Relaxed crystal structures

AgGa5Se8 (P-4), relaxed in r2SCAN+rVV10:
{"group": "P-4", "cell": {"a": 5.59, "c": 10.876}, "sites": [["Ag", "1a", 0, 0, 0], ["Ga", "1b", 0, 0, 0.5], ["Ga", "1c", 0.5, 0.5, 0], ["Ga", "1d", 0.5, 0.5, 0.5], ["Ga", "2g", 0, 0.5, 0.2366], ["Se", "4h", 0.2812, 0.2461, 0.1408], ["Se", "4h", 0.7621, 0.7421, 0.632]]}

AgGa5Se8 (I-4), relaxed in r2SCAN+rVV10:
{"group": "I-4", "cell": {"a": 7.914, "c": 21.813}, "sites": [["Ag", "2a", 0, 0, 0], ["Ag", "2c", 0, 0.5, 0.25], ["Ga", "2b", 0, 0, 0.5], ["Ga", "2d", 0, 0.5, 0.75], ["Ga", "4e", 0, 0, 0.2387], ["Ga", "4f", 0, 0.5, -0.003], ["Ga", "8g", 0.2539, 0.2352, 0.1244], ["Se", "8g", 0.2649, 0.977, 0.0689], ["Se", "8g", 0.2482, 0.9956, 0.5667], ["Se", "8g", 0.2556, 0.4892, 0.3242], ["Se", "8g", 0.2582, 0.4875, 0.8116]]}

Ga7Se10 (R32), relaxed in r2SCAN+rVV10:
{"group": "R32", "cell": {"a": 13.304, "c": 16.703}, "sites": [["Ga", "6c", 0, 0, 0.0733], ["Ga", "18f", 0.8857, 0.0798, 0.7287], ["Ga", "18f", 0.3289, 0.2491, 0.9171], ["Se", "6c", 0, 0, 0.3305], ["Se", "18f", 0.3647, 0.233, 0.0597], ["Se", "18f", 0.8647, 0.8088, 0.869], ["Se", "9e", 0.8255, 0, 0.5], ["Se", "9d", 0.4133, 0, 0]]}

InGa6Se10 (R32), relaxed in r2SCAN+rVV10:
{"group": "R32", "cell": {"a": 13.366, "c": 17.084}, "sites": [["In", "6c", 0, 0, 0.0792], ["Ga", "18f", 0.884, 0.0803, 0.7286], ["Ga", "18f", 0.3321, 0.2512, 0.9168], ["Se", "6c", 0, 0, 0.3259], ["Se", "18f", 0.3639, 0.2339, 0.0578], ["Se", "18f", 0.8557, 0.7959, 0.8639], ["Se", "9e", 0.827, 0, 0.5], ["Se", "9d", 0.4145, 0, 0]]}

AgGa5Se8 (P1), relaxed in r2SCAN+rVV10:
{"group": "P1", "cell": {"a": 11.173, "b": 5.61, "c": 6.736, "alpha": 65.49, "beta": 114.45, "gamma": 89.98}, "sites": [["Ag", "1a", 0, 0, 0], ["Ga", "1a", 0.4958, 0.0147, 0.0023], ["Ga", "1a", 0.2434, 0.5127, -0.0086], ["Ga", "1a", 0.7533, 0.5043, 0.0079], ["Ga", "1a", 0.1218, 0.2466, 0.488], ["Ga", "1a", 0.6231, 0.2719, 0.5087], ["Se", "1a", 0.2129, 0.1212, 0.2728], ["Se", "1a", 0.9313, 0.6066, 0.2867], ["Se", "1a", 0.0536, 0.865, 0.7123], ["Se", "1a", 0.8034, 0.4287, 0.7255], ["Se", "1a", 0.6902, 0.1197, 0.2686], ["Se", "1a", 0.4289, 0.6468, 0.258], ["Se", "1a", 0.5544, 0.8832, 0.7464], ["Se", "1a", 0.3128, 0.4006, 0.7331]]}

AgGa5Se8 (P1), relaxed in r2SCAN+rVV10:
{"group": "P1", "cell": {"a": 22.351, "b": 5.597, "c": 12.256, "alpha": 90.05, "beta": 62.84, "gamma": 90}, "sites": [["Ag", "1a", 0, 0, 0], ["Ag", "1a", 0.2542, -0.0076, 0], ["Ag", "1a", 0.7456, -0.0135, 0.0032], ["Ag", "1a", 0.501, 0.4851, 0.5002], ["Ga", "1a", -0.0004, 0.4973, 0.5007], ["Ga", "1a", 0.2473, 0.4965, 0.5048], ["Ga", "1a", 0.7507, 0.4979, 0.498], ["Ga", "1a", 0.4978, -0.0008, 0.0023], ["Ga", "1a", 0.1247, 0.4928, 0.001], ["Ga", "1a", 0.373, 0.4916, -0.0006], ["Ga", "1a", 0.6257, 0.4942, 0.004], ["Ga", "1a", 0.8761, 0.4963, -0.0023], ["Ga", "1a", 0.1247, -0.0009, 0.5011], ["Ga", "1a", 0.3765, -0.0105, 0.5035], ["Ga", "1a", 0.6246, -0.0127, 0.4964], ["Ga", "1a", 0.8744, -0.0022, 0.5019], ["Ga", "1a", 0.9403, 0.4941, 0.2364], ["Ga", "1a", 0.1894, 0.4991, 0.239], ["Ga", "1a", 0.4354, 0.5102, 0.2558], ["Ga", "1a", 0.6909, 0.4674, 0.2432], ["Ga", "1a", 0.9345, -0.0023, 0.7637], ["Ga", "1a", 0.1848, -0.0086, 0.765], ["Ga", "1a", 0.4393, -0.0286, 0.745], ["Ga", "1a", 0.6849, 0.013, 0.7541], ["Se", "1a", 0.0348, 0.2417, 0.1428], ["Se", "1a", 0.8952, 0.7488, 0.1394], ["Se", "1a", 0.0963, 0.7138, 0.8614], ["Se", "1a", 0.9753, 0.2793, 0.8567], ["Se", "1a", 0.2855, 0.2473, 0.1456], ["Se", "1a", 0.1458, 0.7518, 0.1393], ["Se", "1a", 0.3488, 0.7017, 0.8581], ["Se", "1a", 0.2229, 0.2716, 0.8638], ["Se", "1a", 0.7888, 0.2348, 0.1325], ["Se", "1a", 0.6432, 0.7293, 0.1469], ["Se", "1a", 0.8467, 0.7188, 0.8592], ["Se", "1a", 0.7217, 0.2793, 0.8606], ["Se", "1a", 0.5292, 0.2375, 0.134], ["Se", "1a", 0.4003, 0.7596, 0.1309], ["Se", "1a", 0.5916, 0.741, 0.8731], ["Se", "1a", 0.472, 0.2497, 0.8698], ["Se", "1a", 0.0327, 0.739, 0.6314], ["Se", "1a", 0.9012, 0.2551, 0.633], ["Se", "1a", 0.0931, 0.234, 0.3687], ["Se", "1a", 0.9709, 0.7566, 0.3701], ["Se", "1a", 0.2814, 0.7341, 0.6317], ["Se", "1a", 0.1502, 0.251, 0.6351], ["Se", "1a", 0.3414, 0.2406, 0.3737], ["Se", "1a", 0.2217, 0.7571, 0.3697], ["Se", "1a", 0.7803, 0.7411, 0.6355], ["Se", "1a", 0.652, 0.2613, 0.6275], ["Se", "1a", 0.8434, 0.2318, 0.3692], ["Se", "1a", 0.7241, 0.7495, 0.3669], ["Se", "1a", 0.5388, 0.7389, 0.6391], ["Se", "1a", 0.3954, 0.2319, 0.6435], ["Se", "1a", 0.5993, 0.2031, 0.3579], ["Se", "1a", 0.4728, 0.7771, 0.361]]}

AgInGa4Se8 (P1), relaxed in r2SCAN+rVV10:
{"group": "P1", "cell": {"a": 11.431, "b": 5.726, "c": 6.764, "alpha": 64.98, "beta": 114.97, "gamma": 89.92}, "sites": [["Ag", "1a", 0, 0, 0], ["In", "1a", 0.4943, 0.0117, -0.0026], ["Ga", "1a", 0.238, 0.5074, -0.0081], ["Ga", "1a", 0.756, 0.5034, 0.0023], ["Ga", "1a", 0.117, 0.2474, 0.485], ["Ga", "1a", 0.6266, 0.2644, 0.5074], ["Se", "1a", 0.2078, 0.1216, 0.2743], ["Se", "1a", 0.9304, 0.6066, 0.2785], ["Se", "1a", 0.054, 0.8683, 0.7151], ["Se", "1a", 0.8025, 0.4219, 0.7222], ["Se", "1a", 0.7008, 0.1247, 0.2755], ["Se", "1a", 0.4274, 0.6157, 0.2692], ["Se", "1a", 0.5588, 0.8731, 0.7282], ["Se", "1a", 0.2978, 0.4171, 0.7186]]}

AgGa5Se8 (P1), relaxed in r2SCAN+rVV10:
{"group": "P1", "cell": {"a": 25.887, "b": 5.599, "c": 12.261, "alpha": 90.04, "beta": 75.19, "gamma": 83.79}, "sites": [["Ag", "1a", 0, 0, 0], ["Ag", "1a", 0.2034, 0.8895, 0.0999], ["Ag", "1a", 0.6012, 0.6862, 0.3004], ["Ag", "1a", 0.4002, 0.2883, 0.6995], ["Ag", "1a", 0.7963, 0.0882, 0.9021], ["Ga", "1a", -0.0006, 0.4986, 0.5006], ["Ga", "1a", 0.398, 0.802, 0.2003], ["Ga", "1a", 0.8007, 0.5982, 0.398], ["Ga", "1a", 0.1974, 0.3993, 0.6032], ["Ga", "1a", 0.598, 0.2026, 0.8], ["Ga", "1a", 0.0996, 0.4445, 0.0504], ["Ga", "1a", 0.2981, 0.3444, 0.1471], ["Ga", "1a", 0.4999, 0.2441, 0.254], ["Ga", "1a", 0.6996, 0.1385, 0.3461], ["Ga", "1a", 0.8994, 0.0489, 0.4515], ["Ga", "1a", 0.0995, 0.9509, 0.5505], ["Ga", "1a", 0.3009, 0.8409, 0.6523], ["Ga", "1a", 0.4993, 0.7437, 0.7453], ["Ga", "1a", 0.7002, 0.6451, 0.8543], ["Ga", "1a", 0.9006, 0.5465, 0.9484], ["Ga", "1a", 0.9522, 0.5187, 0.2122], ["Ga", "1a", 0.1513, 0.4256, 0.314], ["Ga", "1a", 0.3476, 0.3387, 0.4284], ["Ga", "1a", 0.5513, 0.1997, 0.5194], ["Ga", "1a", 0.7477, 0.1398, 0.628], ["Ga", "1a", 0.9474, 0.0249, 0.7379], ["Ga", "1a", 0.1475, 0.9194, 0.8385], ["Ga", "1a", 0.3513, 0.7968, 0.9189], ["Ga", "1a", 0.548, 0.7375, 0.0282], ["Ga", "1a", 0.7522, 0.5921, 0.1197], ["Se", "1a", 0.0278, 0.2291, 0.1563], ["Se", "1a", 0.9161, 0.7914, 0.0975], ["Se", "1a", 0.077, 0.6763, 0.8993], ["Se", "1a", 0.9799, 0.2901, 0.8472], ["Se", "1a", 0.228, 0.1351, 0.2581], ["Se", "1a", 0.1164, 0.6954, 0.197], ["Se", "1a", 0.2791, 0.5627, 0.9955], ["Se", "1a", 0.1782, 0.1842, 0.9522], ["Se", "1a", 0.6307, 0.926, 0.4542], ["Se", "1a", 0.5159, 0.478, 0.4006], ["Se", "1a", 0.6792, 0.3634, 0.1974], ["Se", "1a", 0.5764, 0.9885, 0.1515], ["Se", "1a", 0.4311, 0.5257, 0.8524], ["Se", "1a", 0.3162, 0.0748, 0.7999], ["Se", "1a", 0.479, 0.9672, 0.596], ["Se", "1a", 0.3778, 0.5896, 0.5485], ["Se", "1a", 0.8306, 0.3208, 0.0483], ["Se", "1a", 0.714, 0.8731, 1.0044], ["Se", "1a", 0.8772, 0.781, 0.798], ["Se", "1a", 0.777, 0.391, 0.7497], ["Se", "1a", 0.4224, 0.0287, 0.3454], ["Se", "1a", 0.3197, 0.602, 0.2896], ["Se", "1a", 0.4726, 0.5052, 0.1094], ["Se", "1a", 0.3772, 0.0621, 0.0574], ["Se", "1a", 0.8241, 0.8299, 0.5474], ["Se", "1a", 0.7218, 0.4011, 0.4878], ["Se", "1a", 0.8747, 0.2949, 0.3061], ["Se", "1a", 0.779, 0.8603, 0.2564], ["Se", "1a", 0.0259, 0.7275, 0.6443], ["Se", "1a", 0.9207, 0.2953, 0.5934], ["Se", "1a", 0.0742, 0.1987, 0.4056], ["Se", "1a", 0.9765, 0.769, 0.3585], ["Se", "1a", 0.2249, 0.6238, 0.7433], ["Se", "1a", 0.1198, 0.1925, 0.6948], ["Se", "1a", 0.2725, 0.1063, 0.5091], ["Se", "1a", 0.177, 0.6703, 0.4578], ["Se", "1a", 0.6229, 0.4267, 0.945], ["Se", "1a", 0.5203, 1.0004, 0.8893], ["Se", "1a", 0.6731, 0.9056, 0.7094], ["Se", "1a", 0.5789, 0.4634, 0.6556]]}

Ag5InGa24Se40 (P1), relaxed in r2SCAN+rVV10:
{"group": "P1", "cell": {"a": 25.99, "b": 5.628, "c": 12.248, "alpha": 90.05, "beta": 74.95, "gamma": 83.79}, "sites": [["Ag", "1a", 0, 0, 0], ["Ag", "1a", 0.2041, 0.8822, 0.1024], ["Ag", "1a", 0.6008, 0.6801, 0.2997], ["Ag", "1a", 0.4009, 0.2812, 0.7007], ["Ag", "1a", 0.7966, 0.0825, 0.8983], ["In", "1a", 1, 0.4939, 0.4987], ["Ga", "1a", 0.3989, 0.7961, 0.2016], ["Ga", "1a", 0.7987, 0.5956, 0.3957], ["Ga", "1a", 0.1992, 0.3928, 0.6068], ["Ga", "1a", 0.5979, 0.1973, 0.7995], ["Ga", "1a", 0.1002, 0.4401, 0.0535], ["Ga", "1a", 0.3004, 0.3377, 0.1476], ["Ga", "1a", 0.5004, 0.2375, 0.2539], ["Ga", "1a", 0.6989, 0.1344, 0.3435], ["Ga", "1a", 0.8962, 0.0466, 0.449], ["Ga", "1a", 0.1028, 0.9446, 0.5536], ["Ga", "1a", 0.3019, 0.8344, 0.6548], ["Ga", "1a", 0.4998, 0.7378, 0.7452], ["Ga", "1a", 0.6997, 0.64, 0.8527], ["Ga", "1a", 0.8998, 0.5426, 0.9466], ["Ga", "1a", 0.951, 0.5223, 0.2092], ["Ga", "1a", 0.1543, 0.4138, 0.3155], ["Ga", "1a", 0.3485, 0.3326, 0.43], ["Ga", "1a", 0.5514, 0.1935, 0.5194], ["Ga", "1a", 0.7465, 0.1354, 0.626], ["Ga", "1a", 0.9468, 0.0209, 0.7387], ["Ga", "1a", 0.1485, 0.9152, 0.8416], ["Ga", "1a", 0.3523, 0.7911, 0.9205], ["Ga", "1a", 0.5482, 0.7321, 0.0278], ["Ga", "1a", 0.7518, 0.5881, 0.1173], ["Se", "1a", 0.0266, 0.2326, 0.1574], ["Se", "1a", 0.9154, 0.7908, 0.0934], ["Se", "1a", 0.0778, 0.6751, 0.9036], ["Se", "1a", 0.9792, 0.2878, 0.8465], ["Se", "1a", 0.2309, 0.1269, 0.2582], ["Se", "1a", 0.1179, 0.6837, 0.201], ["Se", "1a", 0.2804, 0.5576, 0.9977], ["Se", "1a", 0.1785, 0.1785, 0.9562], ["Se", "1a", 0.6305, 0.9215, 0.4524], ["Se", "1a", 0.5161, 0.4707, 0.4006], ["Se", "1a", 0.6788, 0.3603, 0.1951], ["Se", "1a", 0.5767, 0.9825, 0.1507], ["Se", "1a", 0.4318, 0.5205, 0.8527], ["Se", "1a", 0.3171, 0.0683, 0.8021], ["Se", "1a", 0.4794, 0.9611, 0.5962], ["Se", "1a", 0.3785, 0.583, 0.5501], ["Se", "1a", 0.8299, 0.3172, 0.0455], ["Se", "1a", 0.7142, 0.8682, 0.0016], ["Se", "1a", 0.8774, 0.774, 0.7955], ["Se", "1a", 0.7759, 0.3854, 0.7475], ["Se", "1a", 0.4231, 0.0233, 0.3465], ["Se", "1a", 0.3211, 0.595, 0.2909], ["Se", "1a", 0.4733, 0.5002, 0.11], ["Se", "1a", 0.3789, 0.0548, 0.0578], ["Se", "1a", 0.8221, 0.8248, 0.5448], ["Se", "1a", 0.7206, 0.3956, 0.4859], ["Se", "1a", 0.8734, 0.2989, 0.3043], ["Se", "1a", 0.7781, 0.8568, 0.2537], ["Se", "1a", 0.0282, 0.7361, 0.6523], ["Se", "1a", 0.916, 0.279, 0.5964], ["Se", "1a", 0.0802, 0.1726, 0.4018], ["Se", "1a", 0.9744, 0.7851, 0.3496], ["Se", "1a", 0.2258, 0.6199, 0.7468], ["Se", "1a", 0.1216, 0.189, 0.6979], ["Se", "1a", 0.2738, 0.1004, 0.5118], ["Se", "1a", 0.179, 0.6584, 0.4609], ["Se", "1a", 0.6227, 0.4221, 0.9443], ["Se", "1a", 0.5206, -0.0057, 0.8891], ["Se", "1a", 0.6725, 0.9009, 0.7083], ["Se", "1a", 0.5789, 0.4568, 0.655]]}

AgGa5Se8 (P1), relaxed in r2SCAN+rVV10:
{"group": "P1", "cell": {"a": 12.487, "b": 10.396, "c": 13.493, "alpha": 91.25, "beta": 79.43, "gamma": 82.99}, "sites": [["Ag", "1a", 0, 0, 0.5], ["Ag", "1a", 0.7956, 0.6042, 0.2046], ["Ag", "1a", 0.6069, 0.1909, 0.4018], ["Ag", "1a", 0.3966, 0.7943, 0.5986], ["Ag", "1a", 0.201, 0.3934, 0.8061], ["Ga", "1a", -0.0025, -0.0043, 0.0027], ["Ga", "1a", 0.4008, 0.8001, 0.1026], ["Ga", "1a", 0.1977, 0.4025, 0.301], ["Ga", "1a", 0.8014, 0.5973, 0.6997], ["Ga", "1a", 0.5946, 0.2028, 0.8999], ["Ga", "1a", 0.3007, 0.0952, 0.9443], ["Ga", "1a", 0.6992, 0.8975, 0.0502], ["Ga", "1a", 0.0985, 0.699, 0.1529], ["Ga", "1a", 0.5053, 0.4941, 0.2558], ["Ga", "1a", 0.8998, 0.2917, 0.3478], ["Ga", "1a", 0.2973, 0.1003, 0.4625], ["Ga", "1a", 0.701, 0.9019, 0.5545], ["Ga", "1a", 0.1054, 0.6963, 0.646], ["Ga", "1a", 0.4936, 0.4992, 0.7494], ["Ga", "1a", 0.8989, 0.3031, 0.8551], ["Ga", "1a", 0.0359, 0.3457, 0.0807], ["Ga", "1a", 0.4486, 0.1576, 0.1794], ["Ga", "1a", 0.8594, 0.9449, 0.2858], ["Ga", "1a", 0.2483, 0.7541, 0.3831], ["Ga", "1a", 0.6499, 0.5365, 0.479], ["Ga", "1a", 0.0625, 0.3528, 0.5745], ["Ga", "1a", 0.4478, 0.1355, 0.6731], ["Ga", "1a", 0.8439, 0.9488, 0.7707], ["Ga", "1a", 0.2515, 0.7443, 0.8689], ["Ga", "1a", 0.6504, 0.5579, 0.9738], ["Se", "1a", 0.1287, 0.13, 0.5812], ["Se", "1a", 0.8111, 0.0443, 0.6212], ["Se", "1a", 0.0713, 0.7544, 0.4832], ["Se", "1a", 0.9921, 0.076, 0.3197], ["Se", "1a", 0.939, 0.7223, 0.2776], ["Se", "1a", 0.6071, 0.6357, 0.3286], ["Se", "1a", 0.8632, 0.3549, 0.1869], ["Se", "1a", 0.783, 0.6794, 0.0221], ["Se", "1a", 0.7416, 0.321, 0.4786], ["Se", "1a", 0.4158, 0.2349, 0.5214], ["Se", "1a", 0.6802, 0.9437, 0.3842], ["Se", "1a", 0.5867, 0.2739, 0.221], ["Se", "1a", 0.5341, 0.919, 0.6754], ["Se", "1a", 0.2056, 0.8407, 0.7222], ["Se", "1a", 0.4715, 0.547, 0.5842], ["Se", "1a", 0.3822, 0.882, 0.4203], ["Se", "1a", 0.3346, 0.5285, 0.8807], ["Se", "1a", 0.008, 0.438, 0.9255], ["Se", "1a", 0.2712, 0.1464, 0.7831], ["Se", "1a", 0.189, 0.4781, 0.6277], ["Se", "1a", 0.1276, 0.1179, 0.0688], ["Se", "1a", 0.8208, 0.0281, 0.1184], ["Se", "1a", 0.0704, 0.7644, 0.9851], ["Se", "1a", 0.9773, 0.0719, 0.8348], ["Se", "1a", 0.5255, 0.9262, 0.1736], ["Se", "1a", 0.2234, 0.8323, 0.2138], ["Se", "1a", 0.4726, 0.5711, 0.088], ["Se", "1a", 0.3843, 0.8694, 0.9344], ["Se", "1a", 0.326, 0.521, 0.3684], ["Se", "1a", 0.0211, 0.4327, 0.4125], ["Se", "1a", 0.2686, 0.1726, 0.2874], ["Se", "1a", 0.1789, 0.4681, 0.1302], ["Se", "1a", 0.925, 0.7223, 0.7692], ["Se", "1a", 0.6212, 0.634, 0.8106], ["Se", "1a", 0.8758, 0.3672, 0.6856], ["Se", "1a", 0.7833, 0.6701, 0.5346], ["Se", "1a", 0.7201, 0.3253, 0.9715], ["Se", "1a", 0.4159, 0.2352, 0.0151], ["Se", "1a", 0.6646, 0.9722, 0.8877], ["Se", "1a", 0.5777, 0.2725, 0.7346]]}
